Hexagonal NbNiB from first principles

The starting structure is a guess, made by putting other elements into another crystal's structure, and relaxing or resizing it with learned potentials.

How was it computed?
The geometry is from PBEsol (our DFT code, 420 eV cutoff) under symmetry constraints. Single-point runs followed with the hybrid HSE06 (our DFT code). Values from the machine-learned potential MACE-MPA-0 follow a separate relaxation.

Computing times, on virtual CPUs of a shared AMD EPYC server
Method | k-points | One run
PBEsol (our DFT code) | 7×7×10 | 32 s on 1 CPU
r2SCAN (our DFT code) | 7×7×10 | 52 s on 1 CPU
MS1 (VASP) | 7×7×10 | not given
HSE06 (our DFT code) | 7×7×10 | 92 s on 8 CPUs
HISS (our DFT code) | 7×7×10 | 82 s on 8 CPUs
MACE-MPA-0 | n/a | under 1 s on 1 CPU
PBEsol+DMFT (w2dynamics) | 14×10×10 | not given
One run is the wall time to compute the 9-atom cell from scratch, at fixed geometry with those k-points, plus any analysis of its bands, orbitals and charges, which differs between methods. DMFT's k-points and times are for primitive cells, which can have fewer atoms, and one run covers its bands and all the iterations of its loop.

The properties listed below are for a state with no moment on Ni. HSE06 tends to make a metal's bands too wide and its moments too large, so a GGA is often nearer to measurement. The density of states is a broadened average over interpolated bands, and can be 20% or more from the value at the Fermi level itself. A review of the runs doubts the density of states, as the average over energy may be far from the value at the Fermi level itself, and can even change the other way.

Where are the atoms?
data_NbNiB
_symmetry_space_group_name_H-M 'P-62m'
_symmetry_Int_Tables_number 189
_cell_length_a 5.859
_cell_length_b 5.859
_cell_length_c 3.281
_cell_angle_alpha 90
_cell_angle_beta 90
_cell_angle_gamma 120
loop_
_atom_site_label
_atom_site_fract_x
_atom_site_fract_y
_atom_site_fract_z
B1 0 0 0
B2 0.3333 0.6667 0.5
Ni1 0 0.7538 0.5
Nb1 0 0.4107 0

What does the calculation predict?
Property | Method and value
Formation energy (eV/atom) | PBEsol gives −0.580, MACE-MPA-0 gives −0.525
Volume per atom (Å³) | PBEsol gives 10.84, MACE-MPA-0 gives 11.09
Bulk modulus (GPa) | PBEsol gives 273, MACE-MPA-0 gives 222
Density of states at E_F (states/eV per atom) | PBEsol gives 0.46, HSE06 gives 0.19
Shear modulus (GPa) | PBEsol gives 139, MACE-MPA-0 gives 106

It has no band gap in PBEsol, and the states at the Fermi level are mainly Ni d and Nb d. It has none in HSE06 or HISS either. Dynamical mean-field theory (PBEsol+DMFT in w2dynamics; U = 3 eV and J = 0.48 eV on Nb d; U = 8.5 eV and J = 0.93 eV on Ni d) describes the paramagnet at 600 K. Such results depend on U and J. The paramagnet is a Fermi liquid. It has a mass enhancement of 1.2 and no large unscreened d moment.

What is known of its stability?
At 0 K, PBEsol finds no imaginary vibration in a supercell of 144 atoms.